Relaxed structures: Cmcm Hf3AlN(010) on F-43m CdTe(110)

2 cells of Hf3AlN(010) on 2 of CdTe(110), with [100] along [001]; the film is strained by +4.5% and −0.9% in the plane and −0.8% along its normal. The learned potential PET-MAD placed the film on the substrate, for up to three pairs of terminations. DFT then relaxed up to 6 Å on each side of the interface, with the rest of the substrate held and the rest of the film rigid, and the same atoms of each slab alone.

The interface (12 Al, 20 Cd, 36 Hf, 12 N and 20 Te atoms), relaxed in r2SCAN+rVV10:
100
Lattice="0 6.5269 0 -9.2304 0 0 0 0 51.84" pbc="T T F"
Te -4.618 5.041 6.572
Te -0.002 5.041 6.572
Cd -6.927 3.733 7.379
Cd -2.311 3.733 7.379
Cd -4.616 6.459 8.992
Cd -0.001 6.459 8.992
Te -6.926 1.579 9.121
Te -2.31 1.579 9.121
Cd -6.923 3.264 11.383
Cd -2.308 3.264 11.383
Te -4.615 4.895 11.383
Te 0 4.895 11.383
Cd -4.615 0 13.691
Cd 0 0 13.691
Te -6.923 1.632 13.691
Te -2.308 1.632 13.691
Cd -6.923 3.264 15.998
Cd -2.308 3.264 15.998
Te -4.615 4.895 15.998
Te 0 4.895 15.998
Cd -4.615 0 18.306
Cd 0 0 18.306
Te -6.923 1.632 18.306
Te -2.308 1.632 18.306
Cd -6.923 3.264 20.613
Cd -2.308 3.264 20.613
Te -4.615 4.895 20.613
Te 0 4.895 20.613
Cd -4.615 0 22.921
Cd 0 0 22.921
Te -6.923 1.632 22.921
Te -2.308 1.632 22.921
Cd -6.881 3.392 25.105
Cd -2.332 3.389 25.108
Te -9.223 4.929 25.255
Te -4.606 5.009 25.319
Te -6.761 1.788 27.536
Te -2.463 1.792 27.546
Cd -9.201 5.149 28.117
Cd -4.593 5.41 28.156
Hf -7.177 0.174 29.795
Hf -1.995 0.175 29.794
Hf -7.16 3.513 29.784
Hf -2.011 3.515 29.785
Hf -4.585 1.854 30.876
Hf -4.586 5.1 30.937
N -6.942 1.847 31.148
N -2.229 1.849 31.148
N -6.935 5.109 31.227
N -2.237 5.111 31.227
Hf -9.201 1.849 31.675
Hf -9.201 5.109 31.664
Hf -6.567 0.215 32.676
Hf -2.603 0.217 32.677
Hf -6.571 3.478 32.676
Hf -2.599 3.48 32.676
Al -9.2 0.213 34.025
Al -4.585 1.848 34.005
Al -9.2 3.478 34.027
Al -4.585 5.109 34.022
Hf -7.211 1.838 35.362
Hf -1.958 1.852 35.362
Hf -7.211 5.102 35.362
Hf -1.958 5.116 35.362
Hf -4.586 0.215 36.397
Hf -4.586 3.478 36.397
N -6.892 0.212 36.815
N -2.276 0.219 36.816
N -6.892 3.476 36.815
N -2.276 3.482 36.816
Hf -9.201 0.214 37.234
Hf -9.201 3.478 37.234
Hf -6.567 1.849 38.271
Hf -2.597 1.847 38.268
Hf -6.567 5.113 38.271
Hf -2.597 5.11 38.268
Al -4.582 0.217 39.627
Al -9.199 1.845 39.624
Al -4.582 3.48 39.627
Al -9.199 5.109 39.624
Hf -7.201 0.214 40.979
Hf -1.97 0.213 40.979
Hf -7.201 3.478 40.979
Hf -1.97 3.477 40.979
Hf -4.583 1.846 42.014
Hf -4.583 5.109 42.014
N -6.886 1.845 42.448
N -2.285 1.846 42.447
N -6.886 5.109 42.448
N -2.285 5.11 42.447
Hf -9.205 1.846 42.802
Hf -9.205 5.109 42.802
Hf -6.551 0.212 43.9
Hf -2.618 0.214 43.901
Hf -6.551 3.476 43.9
Hf -2.618 3.478 43.901
Al -9.2 0.219 45.105
Al -9.2 3.482 45.105
Al -4.584 1.843 45.221
Al -4.584 5.107 45.221

The strained slab of Cmcm Hf3AlN(010) alone (12 Al, 36 Hf and 12 N atoms), relaxed in r2SCAN+rVV10:
60
Lattice="0 6.5269 0 -9.2304 0 0 0 0 28.8" pbc="T T F"
Hf -7.446 0.202 6.763
Hf -1.723 0.202 6.763
Hf -7.446 3.466 6.763
Hf -1.723 3.466 6.763
Hf -4.585 1.834 7.616
Hf -4.585 5.098 7.615
N -6.936 1.833 8.049
N -2.234 1.835 8.05
N -6.936 5.097 8.05
N -2.234 5.098 8.05
Hf -9.2 1.834 8.657
Hf -9.2 5.098 8.658
Hf -6.525 0.202 9.529
Hf -2.644 0.203 9.529
Hf -6.525 3.465 9.529
Hf -2.644 3.466 9.529
Al -4.584 1.834 10.89
Al -4.584 5.098 10.89
Al -9.199 0.202 10.955
Al -9.199 3.465 10.955
Hf -7.21 1.826 12.236
Hf -1.957 1.841 12.236
Hf -7.21 5.09 12.236
Hf -1.957 5.104 12.236
Hf -4.585 0.203 13.27
Hf -4.585 3.466 13.27
N -6.891 0.201 13.688
N -2.275 0.207 13.69
N -6.891 3.464 13.688
N -2.275 3.47 13.69
Hf -9.2 0.202 14.108
Hf -9.2 3.466 14.108
Hf -6.566 1.837 15.144
Hf -2.596 1.835 15.142
Hf -6.566 5.101 15.144
Hf -2.596 5.098 15.142
Al -4.581 0.205 16.501
Al -9.198 1.833 16.497
Al -4.581 3.469 16.501
Al -9.198 5.097 16.497
Hf -7.199 0.202 17.853
Hf -1.969 0.202 17.852
Hf -7.199 3.466 17.853
Hf -1.969 3.465 17.852
Hf -4.582 1.834 18.887
Hf -4.582 5.097 18.887
N -6.885 1.833 19.322
N -2.284 1.835 19.321
N -6.885 5.097 19.322
N -2.284 5.098 19.321
Hf -9.204 1.834 19.676
Hf -9.204 5.097 19.676
Hf -6.55 0.2 20.773
Hf -2.617 0.202 20.774
Hf -6.55 3.464 20.773
Hf -2.617 3.466 20.774
Al -9.199 0.207 21.979
Al -9.199 3.47 21.979
Al -4.583 1.831 22.094
Al -4.583 5.095 22.094

The interface (12 Al, 20 Cd, 36 Hf, 12 N and 20 Te atoms), relaxed in r2SCAN+rVV10:
100
Lattice="0 6.5269 0 -9.2304 0 0 0 0 51.84" pbc="T T F"
Te -4.618 5.041 6.536
Te -0.002 5.041 6.536
Cd -6.927 3.733 7.342
Cd -2.311 3.733 7.342
Cd -4.616 6.459 8.956
Cd -0.001 6.459 8.956
Te -6.926 1.579 9.084
Te -2.31 1.579 9.084
Cd -6.923 3.264 11.347
Cd -2.308 3.264 11.347
Te -4.615 4.895 11.347
Te 0 4.895 11.347
Cd -4.615 0 13.654
Cd 0 0 13.654
Te -6.923 1.632 13.654
Te -2.308 1.632 13.654
Cd -6.923 3.264 15.962
Cd -2.308 3.264 15.962
Te -4.615 4.895 15.962
Te 0 4.895 15.962
Cd -4.615 0 18.269
Cd 0 0 18.269
Te -6.923 1.632 18.269
Te -2.308 1.632 18.269
Cd -6.923 3.264 20.577
Cd -2.308 3.264 20.577
Te -4.615 4.895 20.577
Te 0 4.895 20.577
Cd -4.615 0 22.885
Cd 0 0 22.885
Te -6.923 1.632 22.885
Te -2.308 1.632 22.885
Te -4.607 4.69 25.006
Cd -7.024 3.236 25.213
Cd -2.153 3.289 25.178
Te -9.188 5.029 25.318
Cd -4.772 0.31 26.72
Te -7.527 1.828 27.715
Te -1.564 1.837 27.662
Cd -9.15 5.335 28.216
Al -4.44 2.203 28.394
Al -4.445 4.848 28.59
Hf -6.323 0.17 29.759
Hf -2.563 0.166 29.789
Hf -6.554 3.561 29.813
Hf -2.341 3.57 29.831
Hf -9.07 1.884 30.72
Hf -9.065 5.121 30.981
N -6.785 1.859 31.191
N -2.119 1.86 31.202
N -6.762 5.16 31.271
N -2.143 5.16 31.292
Hf -4.451 1.89 31.599
Hf -4.458 5.125 31.686
Hf -7.091 0.264 32.685
Hf -1.809 0.261 32.697
Hf -7.093 3.49 32.707
Hf -1.809 3.491 32.715
Al -4.452 0.256 34.021
Al -4.453 3.492 34.03
Al -9.064 1.87 34.051
Al -9.064 5.145 34.056
Hf -6.44 1.881 35.389
Hf -2.462 1.867 35.389
Hf -6.44 5.145 35.389
Hf -2.462 5.131 35.389
Hf -9.067 0.244 36.423
Hf -9.067 3.507 36.423
N -6.757 0.248 36.843
N -2.143 0.241 36.841
N -6.757 3.511 36.843
N -2.143 3.505 36.841
Hf -4.452 0.243 37.261
Hf -4.452 3.507 37.261
Hf -7.079 1.875 38.295
Hf -1.818 1.878 38.297
Hf -7.079 5.139 38.295
Hf -1.818 5.142 38.297
Al -9.064 0.246 39.654
Al -4.45 1.874 39.65
Al -9.064 3.509 39.654
Al -4.45 5.137 39.65
Hf -6.444 0.242 41.021
Hf -2.459 0.243 41.019
Hf -6.444 3.506 41.021
Hf -2.459 3.506 41.019
Hf -9.068 1.875 42.043
Hf -9.068 5.138 42.043
N -6.79 1.875 42.46
N -2.116 1.875 42.459
N -6.79 5.139 42.46
N -2.116 5.138 42.459
Hf -4.455 1.872 42.871
Hf -4.455 5.136 42.871
Hf -7.083 0.245 43.927
Hf -1.824 0.242 43.925
Hf -7.083 3.508 43.927
Hf -1.824 3.506 43.925
Al -9.068 1.876 45.278
Al -9.068 5.139 45.278

The strained slab of Cmcm Hf3AlN(010) alone (12 Al, 36 Hf and 12 N atoms), relaxed in r2SCAN+rVV10:
60
Lattice="0 6.5269 0 -9.2304 0 0 0 0 30.24" pbc="T T F"
Al -4.389 1.876 6.74
Al -4.389 5.135 6.74
Hf -6.335 0.243 8.09
Hf -2.443 0.242 8.09
Hf -6.338 3.506 8.09
Hf -2.441 3.505 8.09
Hf -9.005 1.874 9.166
Hf -9.005 5.137 9.166
N -6.71 1.875 9.489
N -2.071 1.873 9.489
N -6.71 5.138 9.489
N -2.071 5.137 9.489
Hf -4.39 1.875 9.947
Hf -4.39 5.137 9.947
Hf -7.038 0.243 10.984
Hf -1.741 0.242 10.984
Hf -7.038 3.507 10.984
Hf -1.741 3.505 10.984
Al -4.39 0.242 12.312
Al -9.005 1.874 12.322
Al -4.39 3.506 12.312
Al -9.005 5.138 12.322
Hf -6.378 1.881 13.665
Hf -2.401 1.867 13.665
Hf -6.378 5.144 13.665
Hf -2.401 5.13 13.665
Hf -9.006 0.243 14.699
Hf -9.006 3.507 14.699
N -6.695 0.247 15.119
N -2.081 0.241 15.117
N -6.695 3.51 15.119
N -2.081 3.504 15.117
Hf -4.39 0.242 15.537
Hf -4.39 3.506 15.537
Hf -7.017 1.875 16.571
Hf -1.757 1.878 16.573
Hf -7.017 5.138 16.571
Hf -1.757 5.141 16.573
Al -9.002 0.245 17.93
Al -4.388 1.873 17.926
Al -9.002 3.509 17.93
Al -4.388 5.137 17.926
Hf -6.382 0.242 19.297
Hf -2.398 0.242 19.295
Hf -6.382 3.505 19.297
Hf -2.398 3.506 19.295
Hf -9.006 1.874 20.32
Hf -9.006 5.138 20.32
N -6.728 1.875 20.736
N -2.055 1.874 20.735
N -6.728 5.138 20.736
N -2.055 5.138 20.735
Hf -4.394 1.872 21.147
Hf -4.394 5.135 21.147
Hf -7.021 0.244 22.204
Hf -1.762 0.241 22.201
Hf -7.021 3.507 22.204
Hf -1.762 3.505 22.201
Al -9.007 1.875 23.554
Al -9.007 5.139 23.554

The interface (12 Al, 20 Cd, 36 Hf, 12 N and 20 Te atoms), relaxed in r2SCAN+rVV10:
100
Lattice="0 6.5269 0 -9.2304 0 0 0 0 51.2" pbc="T T F"
Te -4.618 5.041 6.61
Te -0.002 5.041 6.61
Cd -6.927 3.733 7.416
Cd -2.311 3.733 7.416
Cd -4.616 6.459 9.03
Cd -0.001 6.459 9.03
Te -6.926 1.579 9.158
Te -2.31 1.579 9.158
Cd -6.923 3.264 11.421
Cd -2.308 3.264 11.421
Te -4.615 4.895 11.421
Te 0 4.895 11.421
Cd -4.615 0 13.728
Cd 0 0 13.728
Te -6.923 1.632 13.728
Te -2.308 1.632 13.728
Cd -6.923 3.264 16.036
Cd -2.308 3.264 16.036
Te -4.615 4.895 16.036
Te 0 4.895 16.036
Cd -4.615 0 18.343
Cd 0 0 18.343
Te -6.923 1.632 18.343
Te -2.308 1.632 18.343
Cd -6.923 3.264 20.651
Cd -2.308 3.264 20.651
Te -4.615 4.895 20.651
Te 0 4.895 20.651
Cd -4.615 0 22.959
Cd 0 0 22.959
Te -6.923 1.632 22.959
Te -2.308 1.632 22.959
Cd -2.199 3.481 25.107
Cd -6.87 3.321 25.167
Te -4.59 4.922 25.29
Te -9.085 4.993 25.343
Te -2.209 1.372 26.99
Te -6.878 1.613 27.605
Cd -3.825 5.678 27.944
Cd -9.147 6.109 28.043
Al -6.254 3.46 29.406
Al -1.726 4.559 29.38
Al -6.29 6.114 29.369
Al -1.658 1.775 29.466
Hf -8.197 1.548 30.593
Hf -4.31 1.537 30.629
Hf -8.387 4.782 30.671
Hf -4.175 4.779 30.703
Hf -1.66 6.447 31.739
Hf -1.665 3.167 31.8
N -3.97 3.143 32.128
N -8.594 3.154 32.102
N -8.597 6.444 32.058
N -3.962 6.447 32.081
Hf -6.281 3.161 32.481
Hf -6.281 6.431 32.496
Hf -8.88 1.534 33.539
Hf -3.667 1.53 33.567
Hf -8.888 4.802 33.575
Hf -3.657 4.802 33.588
Al -6.273 1.533 34.896
Al -1.656 3.168 34.9
Al -6.273 4.796 34.896
Al -1.656 6.432 34.9
Hf -8.263 3.172 36.252
Hf -4.285 3.158 36.252
Hf -8.263 6.436 36.252
Hf -4.285 6.421 36.252
Hf -1.66 1.535 37.286
Hf -1.66 4.798 37.286
N -8.58 1.538 37.706
N -3.966 1.532 37.704
N -8.58 4.802 37.706
N -3.966 4.796 37.704
Hf -6.275 1.534 38.124
Hf -6.275 4.797 38.124
Hf -8.902 3.166 39.158
Hf -3.641 3.169 39.16
Hf -8.902 6.43 39.158
Hf -3.641 6.432 39.16
Al -1.655 1.535 40.427
Al -1.655 4.798 40.427
Al -6.272 3.165 40.5
Al -6.272 6.428 40.5
Hf -8.219 1.533 41.887
Hf -4.326 1.533 41.885
Hf -8.219 4.796 41.887
Hf -4.326 4.797 41.885
Hf -1.657 3.165 42.743
Hf -1.657 6.429 42.743
N -8.665 3.167 43.333
N -3.881 3.166 43.33
N -8.665 6.431 43.333
N -3.881 6.429 43.33
Hf -6.276 3.163 43.804
Hf -6.276 6.426 43.804
Hf -9.148 1.536 44.688
Hf -3.403 1.534 44.687
Hf -9.148 4.799 44.688
Hf -3.403 4.797 44.687

The strained slab of Cmcm Hf3AlN(010) alone (12 Al, 36 Hf and 12 N atoms), relaxed in r2SCAN+rVV10:
60
Lattice="0 6.5269 0 -9.2304 0 0 0 0 28.8" pbc="T T F"
Al -6.173 3.175 6.736
Al -6.173 6.441 6.737
Al -1.558 1.557 6.903
Al -1.558 4.798 6.903
Hf -8.117 1.545 8.055
Hf -4.23 1.544 8.056
Hf -8.116 4.808 8.055
Hf -4.231 4.807 8.056
Hf -1.558 3.177 9.146
Hf -1.558 6.44 9.135
N -8.486 3.177 9.488
N -3.861 3.176 9.489
N -8.487 6.44 9.487
N -3.859 6.439 9.487
Hf -6.173 3.176 9.946
Hf -6.173 6.439 9.946
Hf -8.798 1.545 10.962
Hf -3.549 1.543 10.962
Hf -8.798 4.81 10.962
Hf -3.549 4.809 10.962
Al -6.174 1.543 12.303
Al -1.557 3.178 12.306
Al -6.174 4.806 12.303
Al -1.557 6.442 12.306
Hf -8.164 3.182 13.658
Hf -4.186 3.168 13.658
Hf -8.164 6.446 13.658
Hf -4.186 6.431 13.658
Hf -1.56 1.545 14.692
Hf -1.56 4.808 14.692
N -8.481 1.548 15.112
N -3.867 1.542 15.111
N -8.481 4.812 15.112
N -3.867 4.806 15.111
Hf -6.176 1.544 15.53
Hf -6.176 4.807 15.53
Hf -8.802 3.176 16.564
Hf -3.542 3.179 16.567
Hf -8.802 6.44 16.564
Hf -3.542 6.442 16.567
Al -1.555 1.545 17.833
Al -1.555 4.808 17.833
Al -6.172 3.175 17.906
Al -6.172 6.439 17.906
Hf -8.12 1.543 19.293
Hf -4.227 1.543 19.291
Hf -8.12 4.806 19.293
Hf -4.227 4.807 19.291
Hf -1.558 3.175 20.149
Hf -1.558 6.439 20.149
N -8.566 3.177 20.739
N -3.782 3.176 20.737
N -8.566 6.441 20.739
N -3.782 6.439 20.737
Hf -6.177 3.173 21.21
Hf -6.177 6.436 21.21
Hf -9.049 1.546 22.094
Hf -3.304 1.544 22.093
Hf -9.049 4.809 22.094
Hf -3.304 4.807 22.093
